Relaxed structures: F-43m ScPtSb(110) on F-43m InSb(110)

1 cell of ScPtSb(110) on 1 of InSb(110), with [1-10] along [1-10]; the film is strained by +3.0% and +3.0% in the plane and −2.2% along its normal. The learned potential PET-MAD placed the film on the substrate, for up to three pairs of terminations. DFT then relaxed up to 6 Å on each side of the interface, with the rest of the substrate held and the rest of the film rigid, and the same atoms of each slab alone.

The interface (10 In, 10 Pt, 20 Sb and 10 Sc atoms), relaxed in r2SCAN+rVV10:
50
Lattice="4.6157 0 0 0 6.5275 0 0 0 57.6" pbc="T T F"
Sb 0 5.098 7.211
In 2.305 3.734 8.028
In 0.006 6.472 9.712
Sb 2.314 1.583 9.806
In 2.308 3.264 12.08
Sb 0 4.896 12.08
In 0 0 14.388
Sb 2.308 1.632 14.388
In 2.308 3.264 16.696
Sb 0 4.896 16.696
In 0 0 19.004
Sb 2.308 1.632 19.004
In 2.308 3.264 21.312
Sb 0 4.896 21.312
In 0 0 23.62
Sb 2.308 1.632 23.62
Sb 4.612 4.838 25.874
In 2.304 3.202 25.976
In 4.609 6.42 28.148
Sb 2.301 1.732 28.383
Sb 4.609 4.864 30.543
Sc 4.609 1.746 30.565
Pt 2.301 3.271 30.65
Pt 4.609 0.074 32.711
Sc 2.301 4.977 32.707
Sb 2.301 1.634 32.752
Sc 4.609 1.714 34.912
Pt 2.301 3.319 34.911
Sb 4.609 4.915 34.902
Pt 4.611 0.058 37.094
Sb 2.301 1.65 37.094
Sc 2.3 4.97 37.093
Sc 4.608 1.706 39.285
Pt 2.303 3.321 39.285
Sb 4.609 4.914 39.285
Pt 4.611 0.058 41.477
Sb 2.301 1.65 41.477
Sc 2.3 4.97 41.476
Sc 4.608 1.706 43.668
Pt 2.303 3.321 43.668
Sb 4.609 4.914 43.668
Pt 4.611 0.058 45.859
Sb 2.301 1.65 45.859
Sc 2.3 4.97 45.859
Pt 2.3 3.342 48.049
Sb 4.609 4.901 48.037
Sc 4.612 1.743 48.065
Pt 4.612 0.134 50.037
Sc 2.303 5.09 50.105
Sb 2.3 1.718 50.403

The strained slab of F-43m ScPtSb(110) alone (10 Pt, 10 Sb and 10 Sc atoms), relaxed in r2SCAN+rVV10:
30
Lattice="4.6157 0 0 0 6.5275 0 0 0 33.6" pbc="T T F"
Sb 4.609 4.995 6.807
Sc 4.609 1.815 7.076
Pt 2.301 3.334 7.177
Sc 2.301 4.992 9.112
Pt 4.609 0.106 9.162
Sb 2.301 1.613 9.159
Sc 4.609 1.719 11.335
Pt 2.301 3.306 11.331
Sb 4.609 4.907 11.314
Pt 4.611 0.043 13.508
Sb 2.301 1.636 13.508
Sc 2.3 4.955 13.508
Sc 4.608 1.691 15.699
Pt 2.303 3.307 15.699
Sb 4.609 4.899 15.699
Pt 4.611 0.043 17.891
Sb 2.301 1.636 17.891
Sc 2.3 4.955 17.891
Sc 4.608 1.691 20.082
Pt 2.303 3.307 20.082
Sb 4.609 4.899 20.082
Pt 4.611 0.043 22.274
Sb 2.301 1.636 22.274
Sc 2.3 4.955 22.273
Sc 4.612 1.728 24.479
Pt 2.3 3.327 24.464
Sb 4.609 4.886 24.451
Pt 4.612 0.119 26.452
Sc 2.303 5.075 26.519
Sb 2.3 1.704 26.817
